Relaxed structures from a DFT study of these cases:
- pentakis(dimethylamido)tantalum adsorbed on a full inhibitor layer of acetylacetone (enol) (bound by Hacac → C5H7O2* + ½ H2; 2.7 per nm²) on bare W(110)
- the reaction Ta(NMe2)5 → Ta(NMe2)4* + NMe2* (Ta(NMe2)5 = pentakis(dimethylamido)tantalum) at a full inhibitor layer of acetylacetone (enol) (bound by Hacac → C5H7O2* + ½ H2; 2.7 per nm²) on bare W(110)
- the reaction [C5H7O2]* + Ta(NMe2)5 → NMe2* + [C5H7O2]Ta(NMe2)4* (Ta(NMe2)5 = pentakis(dimethylamido)tantalum) at a full inhibitor layer of acetylacetone (enol) (bound by Hacac → C5H7O2* + ½ H2; 2.7 per nm²) on bare W(110)
- pentakis(dimethylamido)tantalum adsorbed on a full inhibitor layer of acetylacetone (enol) (bound by Hacac → C5H7O2* + ½ H2; 2.7 per nm²), less one molecule per cell, on bare W(110)
- the reaction Ta(NMe2)5 → Ta(NMe2)4* + NMe2* (Ta(NMe2)5 = pentakis(dimethylamido)tantalum) at a full inhibitor layer of acetylacetone (enol) (bound by Hacac → C5H7O2* + ½ H2; 2.7 per nm²), less one molecule per cell, on bare W(110)
- the reaction [C5H7O2]* + Ta(NMe2)5 → NMe2* + [C5H7O2]Ta(NMe2)4* (Ta(NMe2)5 = pentakis(dimethylamido)tantalum) at a full inhibitor layer of acetylacetone (enol) (bound by Hacac → C5H7O2* + ½ H2; 2.7 per nm²), less one molecule per cell, on bare W(110)

They can include metastable forms and reference structures, such as a clean host or a free molecule. Learned potentials proposed many of the starting structures, and made any amorphous part.

A slab (C30H58N5O8TaW84), relaxed in r2SCAN+rVV10 with the first 42 atoms held:
186
Lattice="12.9382 0 0 -5.9863 11.47 0 0 0 30" pbc="T T F"
W 3.862 0.273 6
W 11.586 0.819 6
W 6.373 1.365 6
W 1.159 1.912 6
W 8.883 2.458 6
W 3.669 3.004 6
W -1.545 3.55 6
W 6.179 4.096 6
W 0.965 4.643 6
W 8.69 5.189 6
W 3.476 5.735 6
W -1.738 6.281 6
W 5.986 6.827 6
W 0.772 7.374 6
W 8.497 7.92 6
W 3.283 8.466 6
W -1.931 9.012 6
W 5.793 9.558 6
W 0.579 10.104 6
W -4.635 10.651 6
W 3.09 11.197 6
W 0 0 8.235
W 7.724 0.546 8.235
W 2.51 1.092 8.235
W 10.235 1.639 8.235
W 5.021 2.185 8.235
W -0.193 2.731 8.235
W 7.531 3.277 8.235
W 2.317 3.823 8.235
W 10.042 4.37 8.235
W 4.828 4.916 8.235
W -0.386 5.462 8.235
W 7.338 6.008 8.235
W 2.124 6.554 8.235
W -3.09 7.101 8.235
W 4.635 7.647 8.235
W -0.579 8.193 8.235
W 7.145 8.739 8.235
W 1.931 9.285 8.235
W -3.283 9.832 8.235
W 4.441 10.378 8.235
W -0.772 10.924 8.235
W 11.599 0.827 10.45
W 8.669 5.19 10.444
W 0.752 7.373 10.434
W 5.78 9.562 10.438
W 3.84 0.277 10.466
W 6.368 1.347 10.516
W 1.153 1.895 10.503
W 8.861 2.457 10.465
W 3.655 3.008 10.471
W -1.54 3.532 10.496
W 6.164 4.062 10.49
W 0.945 4.643 10.467
W 3.475 5.716 10.508
W -1.751 6.258 10.464
W 5.981 6.822 10.465
W 8.517 7.925 10.49
W 3.266 8.445 10.456
W -1.921 8.997 10.451
W 0.597 10.115 10.483
W -4.637 10.633 10.519
W 3.102 11.188 10.45
W 4.437 10.299 12.529
W 2.519 1.034 12.623
W 10.212 1.6 12.649
W 7.562 3.254 12.638
W -0.387 5.462 12.636
W 7.359 5.965 12.584
W 2.073 6.572 12.641
W -0.574 8.142 12.566
W -0.812 10.887 12.649
W 7.865 0.513 12.706
W -0.133 2.78 12.733
W 2.272 3.791 12.719
W 9.987 4.36 12.667
W 4.919 4.947 12.705
W -3.097 7.093 12.679
W 4.666 7.615 12.679
W 7.052 8.702 12.65
W 1.89 9.28 12.67
W -3.163 9.786 12.734
W 4.982 2.105 12.809
W 6.905 11.39 12.824
O 11.984 1.486 14.142
O 4.128 3.729 14.152
O 7.512 1.902 14.254
O -0.605 4.195 14.315
O 4.598 6.373 14.341
O -3.558 8.418 14.324
O 1.494 10.646 14.317
O -3.61 11.17 14.276
C 2.396 5.348 14.622
C 3.222 6.572 14.619
C 7.994 8.432 14.64
C 5.51 0.572 14.74
C 10.688 1.635 14.731
C 6.157 1.897 14.695
C -1.982 4.273 14.686
C 0.111 10.704 14.651
C 10.239 3.009 14.766
C 2.853 3.954 14.768
C 7.401 9.749 14.796
C -4.952 11.089 14.755
H 1.465 5.474 15.17
H 7.836 6.361 15.227
H 4.593 0.567 15.326
H 9.279 3.095 15.268
H -0.026 8.682 15.37
H 6.483 9.716 15.375
H 4.566 11.088 15.409
H -1.747 6.227 15.534
H 3.587 8.474 15.533
C 7.573 7.36 15.607
H 6.31 3.785 15.72
C -0.29 9.697 15.693
C 10.3 0.626 15.76
H 0.887 1.507 15.773
C -2.204 5.267 15.79
H 6.492 7.379 15.752
C 3.064 7.541 15.761
H 9.217 0.657 15.89
C 6.074 2.739 15.939
H 9.668 5.426 15.933
H 2.014 7.777 15.93
H -1.368 9.726 15.854
C 0.854 0.444 15.996
H 2.945 2.222 16.02
C 2.668 3.274 16.079
H 5.09 2.695 16.395
H 1.619 3.34 16.367
H -0.103 0.226 16.466
H 8.069 7.489 16.577
H 0.222 9.898 16.646
H 1.647 0.2 16.714
H 10.778 0.795 16.73
H 6.804 2.36 16.666
H -1.78 4.91 16.74
H 3.483 7.117 16.683
H 3.261 3.762 16.863
H 0.479 6.628 16.986
H -0.762 2.626 17.446
H 0.301 4.929 17.437
H -3.088 8.262 17.425
H 8.398 4.005 17.616
H -1.39 7.849 17.678
C 0.639 5.899 17.799
H 8.621 5.745 17.856
H 10.518 2.87 18.02
H 1.727 5.849 17.967
C -2.298 8.164 18.186
C 11.537 2.661 18.346
C 8.402 4.811 18.37
H -2.134 9.17 18.602
H 11.564 1.653 18.789
H 1.097 3.266 18.817
H 7.379 4.866 18.773
H 0.481 8.323 18.811
N -0.065 6.275 18.997
H 8.206 7.687 19.046
N -2.664 7.218 19.219
N -0.942 3.662 19.28
N 9.366 4.569 19.414
H 8.901 2.497 19.543
C 0.482 7.5 19.543
C 0.422 3.362 19.681
Ta -1.774 5.465 19.75
C -3.939 7.598 19.804
H 1.527 7.35 19.856
H 0.459 2.406 20.223
C 8.995 3.393 20.177
H 0.82 4.143 20.331
H -3.858 8.579 20.295
H -0.086 7.832 20.414
H 8.676 6.868 20.547
H 8.022 3.543 20.668
H 9.733 3.173 20.949
N -1.594 5.586 21.721
H -2.069 7.63 21.842
H -1.074 3.567 21.997
C -1.809 6.796 22.493
C -1.249 4.47 22.582
H -0.905 7.068 23.056
H -0.339 4.686 23.159
H -2.621 6.661 23.22
H -2.054 4.264 23.301

A slab (C30H58N5O8TaW84), relaxed in r2SCAN+rVV10 with the first 42 atoms held:
186
Lattice="12.9382 0 0 -5.9863 11.47 0 0 0 30" pbc="T T F"
W 3.862 0.273 6
W 11.586 0.819 6
W 6.373 1.365 6
W 1.159 1.912 6
W 8.883 2.458 6
W 3.669 3.004 6
W -1.545 3.55 6
W 6.179 4.096 6
W 0.965 4.643 6
W 8.69 5.189 6
W 3.476 5.735 6
W -1.738 6.281 6
W 5.986 6.827 6
W 0.772 7.374 6
W 8.497 7.92 6
W 3.283 8.466 6
W -1.931 9.012 6
W 5.793 9.558 6
W 0.579 10.104 6
W -4.635 10.651 6
W 3.09 11.197 6
W 0 0 8.235
W 7.724 0.546 8.235
W 2.51 1.092 8.235
W 10.235 1.639 8.235
W 5.021 2.185 8.235
W -0.193 2.731 8.235
W 7.531 3.277 8.235
W 2.317 3.823 8.235
W 10.042 4.37 8.235
W 4.828 4.916 8.235
W -0.386 5.462 8.235
W 7.338 6.008 8.235
W 2.124 6.554 8.235
W -3.09 7.101 8.235
W 4.635 7.647 8.235
W -0.579 8.193 8.235
W 7.145 8.739 8.235
W 1.931 9.285 8.235
W -3.283 9.832 8.235
W 4.441 10.378 8.235
W -0.772 10.924 8.235
W 8.669 5.19 10.446
W 0.752 7.374 10.432
W 5.781 9.562 10.439
W 3.84 0.277 10.466
W 11.599 0.827 10.45
W 6.367 1.347 10.518
W 1.153 1.894 10.503
W 8.861 2.457 10.465
W 3.654 3.007 10.469
W -1.54 3.531 10.496
W 6.163 4.062 10.492
W 0.945 4.642 10.466
W 3.476 5.715 10.508
W -1.752 6.257 10.464
W 5.981 6.821 10.466
W 8.517 7.923 10.49
W 3.267 8.445 10.456
W -1.921 8.997 10.45
W 0.597 10.115 10.483
W -4.637 10.632 10.519
W 3.101 11.188 10.45
W 4.438 10.3 12.529
W 2.517 1.034 12.622
W 7.561 3.254 12.638
W -0.386 5.464 12.628
W 7.357 5.964 12.587
W 2.072 6.572 12.639
W -0.573 8.143 12.564
W -0.813 10.886 12.648
W 7.864 0.514 12.707
W 10.211 1.604 12.65
W -0.133 2.776 12.732
W 2.271 3.791 12.718
W 9.985 4.36 12.674
W 4.915 4.948 12.708
W -3.096 7.091 12.679
W 4.666 7.615 12.678
W 7.052 8.697 12.65
W 1.89 9.279 12.669
W -3.165 9.786 12.734
W 4.978 2.103 12.811
W 6.906 11.386 12.828
O 11.983 1.485 14.143
O 4.119 3.731 14.154
O 7.503 1.902 14.253
O -0.61 4.193 14.298
O 4.584 6.377 14.343
O -3.553 8.415 14.322
O 1.494 10.645 14.318
O -3.62 11.166 14.274
C 2.384 5.347 14.623
C 3.207 6.572 14.619
C 7.999 8.422 14.643
C 5.508 0.565 14.745
C 10.688 1.634 14.733
C 6.148 1.893 14.697
C -1.98 4.273 14.695
C 0.112 10.7 14.651
C 10.243 3.009 14.781
C 2.843 3.955 14.77
C 7.402 9.733 14.804
C -4.961 11.077 14.759
H 1.452 5.473 15.173
H 7.881 6.348 15.22
H 4.59 0.556 15.329
H 9.282 3.094 15.282
H -0.031 8.673 15.355
H 6.484 9.694 15.383
H 4.557 11.08 15.387
H -1.806 6.259 15.482
H 3.567 8.472 15.543
C 7.586 7.338 15.6
C 10.294 0.614 15.749
H 6.302 3.78 15.724
H 6.504 7.334 15.73
C -0.289 9.686 15.687
H 0.883 1.493 15.78
C -2.152 5.272 15.804
C 3.04 7.538 15.761
H 9.211 0.648 15.877
C 6.065 2.734 15.942
H 1.988 7.778 15.912
H -1.367 9.718 15.851
C 0.847 0.431 16.001
H 2.932 2.223 16.024
C 2.654 3.276 16.08
H 9.737 5.354 16.087
H 5.08 2.691 16.396
H 1.602 3.34 16.363
H -0.109 0.215 16.472
H 8.066 7.474 16.578
H 0.226 9.878 16.639
H 1.641 0.185 16.719
H 10.77 0.77 16.722
H 6.792 2.353 16.67
H -1.577 4.973 16.692
H 3.443 7.111 16.689
H 3.242 3.765 16.867
H -2.934 8.077 17.184
H -0.767 2.715 17.309
H 0.853 6.694 17.431
H -1.277 7.627 17.586
H 8.251 4.005 17.721
H 10.507 3.023 17.823
H 0.612 4.974 17.774
H 8.461 5.746 17.98
C -2.209 8.001 18.008
C 11.499 2.749 18.184
C 0.88 5.929 18.222
H -2.037 9.026 18.373
C 8.279 4.8 18.485
H 11.454 1.724 18.585
H 1.923 5.874 18.57
H 1.052 3.08 18.903
H 7.277 4.83 18.94
H 8.255 7.83 18.883
N -2.68 7.139 19.071
H 0.376 8.337 19.088
N -0.972 3.674 19.187
N -0.028 6.261 19.294
H 8.946 2.453 19.443
N 9.302 4.548 19.472
C -3.9 7.676 19.642
C 0.307 3.224 19.702
Ta -1.825 5.432 19.775
C 0.323 7.554 19.858
H -3.712 8.655 20.107
H 0.196 2.255 20.211
C 9.032 3.291 20.151
H 1.311 7.509 20.34
H 0.72 3.938 20.414
H 8.633 7.009 20.403
H -0.408 7.865 20.606
H 8.081 3.347 20.7
H 9.825 3.05 20.861
N -1.773 5.519 21.757
H 0.321 5.636 21.905
H 9.082 5.419 22.02
C -0.557 5.582 22.547
C 9.991 5.514 22.612
H -0.46 4.699 23.194
H -3.01 6.439 23.201
H -0.558 6.468 23.198
H 10.027 4.674 23.32

A slab (C25H51N5O6TaW84), relaxed in r2SCAN+rVV10 with the first 42 atoms held:
172
Lattice="12.9382 0 0 -5.9863 11.47 0 0 0 30" pbc="T T F"
W 3.862 0.273 6
W 11.586 0.819 6
W 6.373 1.365 6
W 1.159 1.912 6
W 8.883 2.458 6
W 3.669 3.004 6
W -1.545 3.55 6
W 6.179 4.096 6
W 0.965 4.643 6
W 8.69 5.189 6
W 3.476 5.735 6
W -1.738 6.281 6
W 5.986 6.827 6
W 0.772 7.374 6
W 8.497 7.92 6
W 3.283 8.466 6
W -1.931 9.012 6
W 5.793 9.558 6
W 0.579 10.104 6
W -4.635 10.651 6
W 3.09 11.197 6
W 0 0 8.235
W 7.724 0.546 8.235
W 2.51 1.092 8.235
W 10.235 1.639 8.235
W 5.021 2.185 8.235
W -0.193 2.731 8.235
W 7.531 3.277 8.235
W 2.317 3.823 8.235
W 10.042 4.37 8.235
W 4.828 4.916 8.235
W -0.386 5.462 8.235
W 7.338 6.008 8.235
W 2.124 6.554 8.235
W -3.09 7.101 8.235
W 4.635 7.647 8.235
W -0.579 8.193 8.235
W 7.145 8.739 8.235
W 1.931 9.285 8.235
W -3.283 9.832 8.235
W 4.441 10.378 8.235
W -0.772 10.924 8.235
W 3.653 2.994 10.448
W 8.665 5.2 10.445
W 3.844 0.273 10.461
W 11.591 0.832 10.452
W 6.371 1.35 10.509
W 1.146 1.879 10.496
W 8.857 2.469 10.467
W -1.54 3.539 10.511
W 6.156 4.077 10.492
W 0.958 4.632 10.469
W 3.474 5.727 10.457
W -1.753 6.26 10.48
W 5.986 6.829 10.468
W 0.775 7.365 10.472
W 8.504 7.928 10.51
W 3.279 8.451 10.452
W -1.916 8.986 10.457
W 5.785 9.571 10.451
W 0.606 10.108 10.487
W -4.642 10.626 10.529
W 3.099 11.198 10.457
W 4.434 10.315 12.546
W 2.56 1.093 12.631
W 7.543 3.287 12.649
W 2.36 3.794 12.589
W 4.826 4.92 12.623
W 7.309 5.973 12.609
W 2.107 6.536 12.623
W 4.605 7.637 12.611
W -0.572 8.131 12.597
W -0.804 10.854 12.637
W 7.846 0.54 12.73
W 10.206 1.601 12.668
W -0.119 2.796 12.723
W 9.962 4.385 12.675
W -0.345 5.461 12.663
W -3.13 7.098 12.695
W 7.026 8.726 12.728
W 1.925 9.253 12.693
W -3.159 9.801 12.71
W 4.986 2.125 12.765
W 6.912 11.408 12.823
O 11.996 1.517 14.141
O 7.316 1.938 14.238
O -0.575 4.206 14.328
O -3.558 8.491 14.317
O 1.423 10.654 14.283
O -3.501 11.216 14.253
C 5.4 0.522 14.723
C 10.704 1.675 14.737
C 5.956 1.889 14.724
C 10.24 3.052 14.722
C -1.955 4.31 14.673
C 8.003 8.565 14.687
C 0.05 10.681 14.67
C -4.843 11.232 14.712
C 7.438 9.922 14.785
H 4.492 4.873 15.034
H 1.927 6.258 14.985
H 4.412 6.653 15.074
H 4.447 0.467 15.246
H 9.289 3.138 15.243
H 2.114 4.494 15.17
H 0.06 8.661 15.4
H 6.555 9.935 15.418
H 7.851 6.574 15.488
H -1.737 6.244 15.582
H 4.679 11.194 15.591
H 1.305 1.687 15.651
C 2.072 5.442 15.748
C 4.42 5.75 15.722
C -0.286 9.654 15.714
C -2.14 5.257 15.828
C 7.659 7.609 15.795
C 1.048 0.658 15.918
C 10.374 0.744 15.855
H 6.279 3.659 15.871
H 4.351 8.967 15.91
H -1.366 9.607 15.864
H 9.293 0.745 16.006
C 5.853 2.663 16.007
H 2.856 8.033 15.973
H 9.739 5.369 16.063
H 6.603 7.696 16.052
H 4.81 2.775 16.31
H 5.333 5.771 16.319
H 0.051 0.651 16.35
H 1.164 5.432 16.353
N 3.243 5.647 16.531
C 3.515 8.667 16.564
H 1.757 0.305 16.678
H -1.622 4.874 16.718
H 8.263 7.825 16.688
H 0.2 9.896 16.669
H 10.861 1.026 16.798
H 6.4 2.151 16.811
H 2.963 9.588 16.81
H 1.126 3.42 17.485
H 2.879 3.347 17.715
N 3.978 7.994 17.759
H 5.656 9.234 18.036
C 1.933 3.539 18.222
H 6.969 5.052 18.196
H 6.392 6.72 18.343
Ta 3.426 6.185 18.508
C 4.749 8.918 18.573
H -0.18 5.012 18.679
N 1.921 4.859 18.837
C 6.416 5.751 18.841
H 4.181 9.831 18.809
H 1.788 2.765 18.988
N 5.072 5.264 19.101
H 5.613 3.225 19.164
H 1.994 8.913 19.162
C 0.62 5.094 19.43
H 5.052 8.457 19.514
C 5.096 3.978 19.775
H 6.982 5.858 19.776
H 0.569 6.085 19.873
H 4.085 3.625 19.972
N 2.738 7.205 20.117
C 2.005 8.448 20.149
H 0.4 4.349 20.208
H 0.96 8.299 20.463
H 5.629 4.051 20.734
H 2.45 9.158 20.863
H 3.308 5.639 21.401
C 2.763 6.584 21.426
H 1.752 6.375 21.808
H 3.257 7.24 22.157

A slab (C25H51N5O6TaW84), relaxed in r2SCAN+rVV10 with the first 42 atoms held:
172
Lattice="12.9382 0 0 -5.9863 11.47 0 0 0 30" pbc="T T F"
W 3.862 0.273 6
W 11.586 0.819 6
W 6.373 1.365 6
W 1.159 1.912 6
W 8.883 2.458 6
W 3.669 3.004 6
W -1.545 3.55 6
W 6.179 4.096 6
W 0.965 4.643 6
W 8.69 5.189 6
W 3.476 5.735 6
W -1.738 6.281 6
W 5.986 6.827 6
W 0.772 7.374 6
W 8.497 7.92 6
W 3.283 8.466 6
W -1.931 9.012 6
W 5.793 9.558 6
W 0.579 10.104 6
W -4.635 10.651 6
W 3.09 11.197 6
W 0 0 8.235
W 7.724 0.546 8.235
W 2.51 1.092 8.235
W 10.235 1.639 8.235
W 5.021 2.185 8.235
W -0.193 2.731 8.235
W 7.531 3.277 8.235
W 2.317 3.823 8.235
W 10.042 4.37 8.235
W 4.828 4.916 8.235
W -0.386 5.462 8.235
W 7.338 6.008 8.235
W 2.124 6.554 8.235
W -3.09 7.101 8.235
W 4.635 7.647 8.235
W -0.579 8.193 8.235
W 7.145 8.739 8.235
W 1.931 9.285 8.235
W -3.283 9.832 8.235
W 4.441 10.378 8.235
W -0.772 10.924 8.235
W 3.65 2.994 10.444
W 8.663 5.199 10.444
W 3.843 0.273 10.461
W 11.59 0.832 10.453
W 6.372 1.35 10.508
W 1.146 1.878 10.495
W 8.858 2.468 10.467
W -1.539 3.539 10.511
W 6.157 4.078 10.488
W 0.958 4.634 10.47
W 3.474 5.728 10.459
W -1.752 6.261 10.478
W 5.986 6.829 10.468
W 0.776 7.365 10.473
W 8.504 7.928 10.51
W 3.279 8.451 10.452
W -1.916 8.986 10.456
W 5.784 9.57 10.451
W 0.606 10.108 10.486
W -4.643 10.626 10.529
W 3.099 11.197 10.458
W 4.433 10.313 12.548
W 2.557 1.093 12.631
W 2.365 3.795 12.588
W 4.832 4.921 12.617
W 7.304 5.97 12.612
W 2.11 6.534 12.635
W 4.605 7.631 12.613
W -0.571 8.13 12.595
W -0.806 10.856 12.634
W 7.845 0.541 12.73
W 10.208 1.6 12.671
W -0.112 2.798 12.722
W 7.541 3.282 12.654
W 9.961 4.386 12.665
W -0.343 5.461 12.666
W -3.13 7.098 12.691
W 7.023 8.725 12.725
W 1.923 9.254 12.694
W -3.159 9.8 12.709
W 4.984 2.133 12.751
W 6.91 11.407 12.825
O 12.001 1.527 14.138
O 7.331 1.934 14.249
O -0.566 4.212 14.33
O -3.559 8.487 14.313
O 1.399 10.649 14.276
O -3.502 11.215 14.253
C 5.394 0.537 14.723
C 10.712 1.691 14.737
C 5.963 1.898 14.706
C 10.24 3.067 14.7
C -1.949 4.323 14.66
C 8.003 8.559 14.683
C 0.027 10.691 14.671
C -4.845 11.228 14.713
C 7.437 9.916 14.783
H 1.916 6.344 15.004
H 4.44 0.496 15.242
H 9.292 3.154 15.225
H 4.317 6.81 15.323
H 2.039 4.617 15.399
H 4.386 5.048 15.391
H -0.001 8.667 15.39
H 6.552 9.926 15.414
H 7.843 6.562 15.464
H -1.728 6.251 15.582
H 1.292 1.681 15.667
H 3.959 9.173 15.73
C -0.333 9.664 15.707
H 4.728 11.244 15.662
H 6.205 3.711 15.814
C -2.146 5.266 15.815
C 7.654 7.594 15.781
H -1.415 9.633 15.843
C 1.045 0.647 15.924
C 10.402 0.796 15.886
C 1.947 5.615 15.865
H 9.322 0.784 16.04
C 5.81 2.703 15.964
H 9.73 5.388 16.029
C 4.275 5.95 16.02
H 6.597 7.679 16.034
H 2.445 8.332 16.061
H 4.753 2.788 16.225
H 0.05 0.627 16.36
H 0.978 5.689 16.357
C 3.19 8.998 16.502
H 1.759 0.292 16.678
H -1.651 4.873 16.712
N 3.029 5.914 16.748
H 5.136 6.01 16.69
H 8.254 7.799 16.679
H 0.144 9.889 16.671
H 2.703 9.968 16.687
H 10.884 1.124 16.816
H 6.342 2.231 16.801
H 5.613 9.404 17.589
N 3.75 8.435 17.707
H 0.397 4.204 17.841
H 4.292 4.063 18.225
H -0.649 6.471 18.174
C 4.757 9.302 18.275
H 2.017 3.935 18.487
H 4.378 10.319 18.463
Ta 3.038 6.777 18.617
C 1.067 4.434 18.684
H 5.952 4.384 18.745
N 1.255 5.859 18.874
C 4.899 4.409 19.06
C -0.011 6.53 19.069
H 5.131 8.905 19.22
H 2.334 9.866 19.181
H 0.144 7.585 19.299
N 4.509 5.751 19.458
H 0.624 3.982 19.583
H 4.786 3.701 19.892
H -0.578 6.076 19.896
H 6.399 6.33 20.2
N 2.537 8.021 20.152
C 2.181 9.421 20.163
H 1.123 9.561 20.438
C 5.355 6.246 20.53
H 5.017 7.225 20.865
H 2.773 9.986 20.899
H 5.335 5.562 21.39
H 2.451 6.352 21.436
C 2.182 7.409 21.421
H 1.103 7.484 21.622
H 2.703 7.907 22.252

A slab (C25H51N5O6TaW84), relaxed in r2SCAN+rVV10 with the first 42 atoms held:
172
Lattice="12.9382 0 0 -5.9863 11.47 0 0 0 30" pbc="T T F"
W 3.862 0.273 6
W 11.586 0.819 6
W 6.373 1.365 6
W 1.159 1.912 6
W 8.883 2.458 6
W 3.669 3.004 6
W -1.545 3.55 6
W 6.179 4.096 6
W 0.965 4.643 6
W 8.69 5.189 6
W 3.476 5.735 6
W -1.738 6.281 6
W 5.986 6.827 6
W 0.772 7.374 6
W 8.497 7.92 6
W 3.283 8.466 6
W -1.931 9.012 6
W 5.793 9.558 6
W 0.579 10.104 6
W -4.635 10.651 6
W 3.09 11.197 6
W 0 0 8.235
W 7.724 0.546 8.235
W 2.51 1.092 8.235
W 10.235 1.639 8.235
W 5.021 2.185 8.235
W -0.193 2.731 8.235
W 7.531 3.277 8.235
W 2.317 3.823 8.235
W 10.042 4.37 8.235
W 4.828 4.916 8.235
W -0.386 5.462 8.235
W 7.338 6.008 8.235
W 2.124 6.554 8.235
W -3.09 7.101 8.235
W 4.635 7.647 8.235
W -0.579 8.193 8.235
W 7.145 8.739 8.235
W 1.931 9.285 8.235
W -3.283 9.832 8.235
W 4.441 10.378 8.235
W -0.772 10.924 8.235
W 3.645 2.995 10.441
W 8.665 5.198 10.443
W 5.782 9.57 10.449
W 3.84 0.273 10.461
W 11.59 0.83 10.456
W 6.373 1.348 10.507
W 1.144 1.881 10.495
W 8.859 2.465 10.469
W -1.537 3.538 10.511
W 6.16 4.075 10.482
W 0.97 4.657 10.485
W 3.473 5.729 10.458
W -1.75 6.259 10.474
W 5.988 6.83 10.46
W 0.769 7.372 10.457
W 8.506 7.926 10.506
W 3.263 8.436 10.471
W -1.92 8.992 10.45
W 0.605 10.11 10.489
W -4.645 10.628 10.527
W 3.099 11.192 10.46
W 2.55 1.093 12.634
W 2.372 3.796 12.578
W 4.856 4.902 12.583
W 7.319 5.967 12.603
W 4.642 7.628 12.603
W -0.568 8.136 12.572
W 4.437 10.312 12.553
W -0.806 10.86 12.636
W 7.836 0.537 12.74
W 10.197 1.593 12.666
W 4.983 2.133 12.734
W -0.112 2.792 12.722
W 7.544 3.275 12.655
W 9.966 4.384 12.673
W -0.333 5.478 12.659
W -3.119 7.094 12.688
W 7.043 8.718 12.724
W 1.913 9.266 12.697
W -3.159 9.798 12.705
W 2.112 6.529 12.848
W 6.917 11.4 12.824
O 12.018 1.52 14.151
O 7.355 1.957 14.281
O -0.582 4.208 14.319
O -3.53 8.477 14.325
O 1.401 10.67 14.322
O -3.503 11.209 14.257
C 5.393 0.585 14.721
C 10.72 1.673 14.724
C 5.975 1.938 14.684
C 10.24 3.045 14.706
C -1.962 4.308 14.663
C 8.028 8.536 14.679
C 0.017 10.731 14.671
C -4.849 11.208 14.714
N 2.434 6.561 14.835
C 7.452 9.885 14.789
H 4.343 7.489 14.863
H 4.436 0.554 15.237
H 9.287 3.121 15.223
H 4.346 5.75 15.298
H 7.943 6.527 15.423
C 3.761 6.684 15.373
H 6.56 9.89 15.409
H 0.463 6.278 15.47
H 0 8.734 15.45
H -1.835 6.255 15.579
H 4.688 11.199 15.587
H 1.284 1.653 15.679
H 6.143 3.811 15.692
H -1.488 9.65 15.741
C -0.399 9.723 15.707
C 10.381 0.752 15.843
C -2.161 5.24 15.829
C 1.48 6.112 15.826
C 7.678 7.538 15.751
C 1.037 0.617 15.933
C 5.767 2.804 15.896
H 6.605 7.552 15.95
H 9.298 0.76 15.978
H 1.577 5.031 16.023
H 4.7 2.876 16.121
H 9.722 5.281 16.099
H 3.236 9.296 16.115
H 0.036 0.597 16.359
H 3.74 6.994 16.431
H 1.747 0.259 16.689
H -1.59 4.884 16.699
H 8.221 7.757 16.683
H -0.034 10.005 16.705
H 10.86 1.043 16.789
H 6.29 2.397 16.774
H 1.628 6.645 16.777
H 1.828 8.843 17.075
H 5.452 9.165 17.13
C 2.77 9.386 17.105
H 2.556 10.448 17.271
H 5.462 5.153 17.708
H 3.701 5.059 17.813
C 4.982 9.395 18.093
N 3.63 8.859 18.154
H 4.977 10.486 18.213
H -0.184 7.58 18.269
C 4.622 5.023 18.401
H 0.464 5.141 18.36
H 4.699 4.022 18.844
H 5.609 8.971 18.885
C 0.337 7.679 19.232
C 0.995 5.356 19.296
N 1.443 6.736 19.326
H 0.699 8.711 19.303
H 1.845 4.676 19.37
N 4.624 6.048 19.441
Ta 3.258 7.464 19.475
H 6.732 6.205 19.557
H -0.391 7.521 20.037
H 0.309 5.146 20.128
C 5.862 6.029 20.204
H 3.694 10.337 20.575
H 6.003 5.054 20.688
H 5.843 6.798 20.977
N 3.454 8.359 21.224
C 3.579 9.778 21.502
H 2.695 10.162 22.03
H 4.452 9.977 22.138
H 3.2 6.513 22.203
C 3.285 7.577 22.438
H 2.384 7.876 22.991
H 4.147 7.701 23.109
